Relaxed crystal structures

Sc4SbTe3 (I4/mmm), relaxed in r2SCAN+D4:
{"group": "I4/mmm", "cell": {"a": 5.856, "c": 11.764}, "sites": [["Sc", "4c", 0, 0.5, 0], ["Sc", "4e", 0, 0, 0.2408], ["Sb", "2a", 0, 0, 0], ["Te", "2b", 0, 0, 0.5], ["Te", "4d", 0, 0.5, 0.25]]}

Sc4SbTe3 (P63/mmc), relaxed in r2SCAN+D4:
{"group": "P6_3/mmc", "cell": {"a": 4.153, "c": 27.163}, "sites": [["Sb", "2a", 0, 0, 0], ["Te", "2b", 0, 0, 0.25], ["Te", "4f", "1/3", "2/3", 0.6247], ["Sc", "4f", "1/3", "2/3", 0.0584], ["Sc", "4f", "1/3", "2/3", 0.188]]}

BiSc3Te2 (Immm), relaxed in r2SCAN+D4:
{"group": "Immm", "cell": {"a": 4.173, "b": 5.904, "c": 12.527}, "sites": [["Bi", "2a", 0, 0, 0], ["Sc", "2d", 0.5, 0, 0.5], ["Sc", "4j", 0.5, 0, 0.1667], ["Te", "4i", 0, 0, 0.3334]]}

Y4BiTe3 (I4/mmm), relaxed in r2SCAN+D4:
{"group": "I4/mmm", "cell": {"a": 6.184, "c": 12.37}, "sites": [["Y", "4c", 0, 0.5, 0], ["Y", "4e", 0, 0, 0.2503], ["Bi", "2a", 0, 0, 0], ["Te", "2b", 0, 0, 0.5], ["Te", "4d", 0, 0.5, 0.25]]}

Er4Sb3Te (Pmmm), relaxed in r2SCAN+D4:
{"group": "Pmmm", "cell": {"a": 4.317, "b": 6.1, "c": 8.636}, "sites": [["Er", "1a", 0, 0, 0], ["Er", "1c", 0, 0, 0.5], ["Er", "2t", 0.5, 0.5, 0.2416], ["Sb", "1e", 0, 0.5, 0], ["Sb", "2s", 0.5, 0, 0.2518], ["Te", "1g", 0, 0.5, 0.5]]}

BiSc3Te2 (R-3m), relaxed in r2SCAN+D4:
{"group": "R-3m", "cell": {"a": 4.193, "c": 30.665}, "sites": [["Bi", "3a", 0, 0, 0], ["Sc", "3b", 0, 0, 0.5], ["Sc", "6c", 0, 0, 0.3882], ["Te", "6c", 0, 0, 0.2219]]}

Y4BiTe3 (R-3m), relaxed in r2SCAN+D4:
{"group": "R-3m", "cell": {"a": 4.388, "c": 42.581}, "sites": [["Bi", "3a", 0, 0, 0], ["Te", "3b", 0, 0, 0.5], ["Te", "6c", 0, 0, 0.2489], ["Y", "6c", 0, 0, 0.1268], ["Y", "6c", 0, 0, 0.3754]]}
